Relaxed structures: I4/mmm Hf3Te2(001) on Pm-3m NiAl(110)

5 cells of Hf3Te2(001) on 6 of NiAl(110), with [120] along [1-10]; the film is strained by +4.2% and −1.8% in the plane and −0.3% along its normal. The learned potential PET-MAD placed the film on the substrate, for up to three pairs of terminations. DFT then relaxed up to 6 Å on each side of the interface, with the rest of the substrate held and the rest of the film rigid, and the same atoms of each slab alone.

The interface (36 Al, 30 Hf, 36 Ni and 20 Te atoms), relaxed in r2SCAN+rVV10:
122
Lattice="0 8.0815 0 -8.5717 0 0 0 0 40.96" pbc="T T F"
Al -7.144 0.004 6.538
Al -4.286 0.004 6.538
Al -1.429 0.004 6.538
Al -7.144 4.044 6.538
Al -4.286 4.044 6.538
Al -1.429 4.044 6.538
Ni -5.715 2.023 6.676
Ni -2.857 2.023 6.676
Ni 0 2.023 6.676
Ni -5.715 6.063 6.676
Ni -2.857 6.063 6.676
Ni 0 6.063 6.676
Al -7.144 2.02 8.598
Al -4.287 2.02 8.598
Al -1.429 2.02 8.598
Al -7.144 6.061 8.598
Al -4.287 6.061 8.598
Al -1.429 6.061 8.598
Ni -5.715 0 8.653
Ni -2.858 0 8.653
Ni -0.001 0 8.653
Ni -5.715 4.04 8.653
Ni -2.858 4.04 8.653
Ni -0.001 4.04 8.653
Al -7.144 0 10.63
Al -4.286 0 10.63
Al -1.429 0 10.63
Ni -5.714 2.02 10.621
Ni -2.857 2.02 10.621
Ni 0 2.02 10.621
Al -7.144 4.041 10.63
Al -4.286 4.041 10.63
Al -1.429 4.041 10.63
Ni -5.714 6.061 10.621
Ni -2.857 6.061 10.621
Ni 0 6.061 10.621
Al -7.144 2.018 12.645
Al -4.288 2.016 12.645
Al -1.427 2.018 12.634
Ni -8.57 4.047 12.643
Ni -5.716 4.032 12.642
Al -7.142 6.063 12.644
Al -4.288 6.061 12.635
Al -1.427 6.064 12.643
Ni -5.721 0 12.662
Ni -2.858 4.04 12.65
Ni -8.565 8.08 12.662
Ni -2.858 8.08 12.672
Ni -5.722 2.015 14.65
Ni -2.842 2.011 14.635
Ni -0.011 2.028 14.634
Al -7.142 4.039 14.648
Ni -8.564 6.064 14.647
Ni -5.704 6.052 14.634
Ni -2.872 6.066 14.634
Al -4.308 0.001 14.675
Al -4.288 4.036 14.655
Al -1.429 4.042 14.652
Al -7.142 8.08 14.701
Al -1.407 8.078 14.674
Ni -2.856 8.079 16.542
Ni -8.567 4.044 16.57
Ni -5.725 4.034 16.579
Ni -2.857 4.04 16.558
Ni -5.699 0.033 16.669
Al -7.168 2.01 16.682
Al -4.272 2.037 16.689
Al -1.431 2.015 16.734
Al -1.441 6.042 16.689
Al -7.121 6.066 16.681
Al -4.283 6.062 16.73
Ni -0.012 8.044 16.664
Te -5.391 0.733 19.584
Te -7.101 4.005 19.567
Te -0.243 7.283 19.588
Te -1.964 2.395 19.673
Te -3.669 5.614 19.667
Hf -1.079 4.834 20.949
Hf -7.943 1.588 20.976
Hf -4.554 3.178 20.952
Hf -6.26 6.425 20.974
Hf -2.818 8.045 20.982
Hf -5.389 0.781 22.649
Hf -7.102 4.006 22.641
Hf -0.244 7.229 22.65
Hf -1.96 2.396 22.662
Hf -3.672 5.616 22.661
Hf -7.959 1.581 24.349
Hf -4.531 3.197 24.349
Hf -1.102 4.814 24.349
Hf -6.245 6.43 24.349
Hf -2.816 8.046 24.349
Te -5.391 0.772 25.658
Te -1.963 2.388 25.658
Te -7.106 4.004 25.658
Te -3.677 5.621 25.658
Te -0.248 7.237 25.658
Te -7.963 1.58 28.753
Te -4.534 3.196 28.753
Te -1.105 4.812 28.753
Te -6.248 6.429 28.753
Te -2.82 8.045 28.753
Hf -5.387 0.772 30.062
Hf -1.958 2.388 30.062
Hf -7.101 4.004 30.062
Hf -3.672 5.621 30.062
Hf -0.244 7.237 30.062
Hf -7.957 1.579 31.745
Hf -4.528 3.195 31.745
Hf -1.099 4.812 31.745
Hf -6.242 6.428 31.745
Hf -2.814 8.044 31.745
Hf -5.385 0.771 33.415
Hf -1.957 2.388 33.415
Hf -7.1 4.004 33.415
Hf -3.671 5.62 33.415
Hf -0.242 7.237 33.415
Te -7.956 1.578 34.73
Te -4.527 3.195 34.73
Te -1.099 4.811 34.73
Te -6.242 6.427 34.73
Te -2.813 8.043 34.73

The strained slab of I4/mmm Hf3Te2(001) alone (30 Hf and 20 Te atoms), relaxed in r2SCAN+rVV10:
50
Lattice="0 8.0815 0 -8.5717 0 0 0 0 28.8" pbc="T T F"
Te -5.387 0.77 6.851
Te -1.958 2.386 6.851
Te -7.101 4.003 6.851
Te -3.672 5.619 6.851
Te -0.244 7.235 6.851
Hf -7.959 1.578 8.173
Hf -4.53 3.194 8.173
Hf -1.101 4.811 8.173
Hf -6.244 6.427 8.173
Hf -2.815 8.043 8.173
Hf -5.387 0.77 9.85
Hf -1.959 2.386 9.85
Hf -7.102 4.003 9.85
Hf -3.673 5.619 9.85
Hf -0.244 7.235 9.85
Hf -7.959 1.578 11.544
Hf -4.53 3.195 11.544
Hf -1.101 4.811 11.544
Hf -6.245 6.427 11.544
Hf -2.816 8.044 11.544
Te -5.391 0.769 12.852
Te -1.962 2.385 12.852
Te -7.105 4.002 12.852
Te -3.676 5.618 12.852
Te -0.248 7.234 12.852
Te -7.962 1.577 15.948
Te -4.534 3.193 15.948
Te -1.105 4.81 15.948
Te -6.248 6.426 15.948
Te -2.819 8.042 15.948
Hf -5.386 0.769 17.257
Hf -1.958 2.385 17.257
Hf -7.101 4.002 17.257
Hf -3.672 5.618 17.257
Hf -0.243 7.234 17.257
Hf -7.956 1.576 18.939
Hf -4.527 3.193 18.939
Hf -1.099 4.809 18.939
Hf -6.242 6.425 18.939
Hf -2.813 8.041 18.939
Hf -5.385 0.769 20.61
Hf -1.956 2.385 20.61
Hf -7.099 4.001 20.61
Hf -3.671 5.617 20.61
Hf -0.242 7.234 20.61
Te -7.956 1.576 21.924
Te -4.527 3.192 21.924
Te -1.098 4.808 21.924
Te -6.241 6.424 21.924
Te -2.813 8.041 21.924
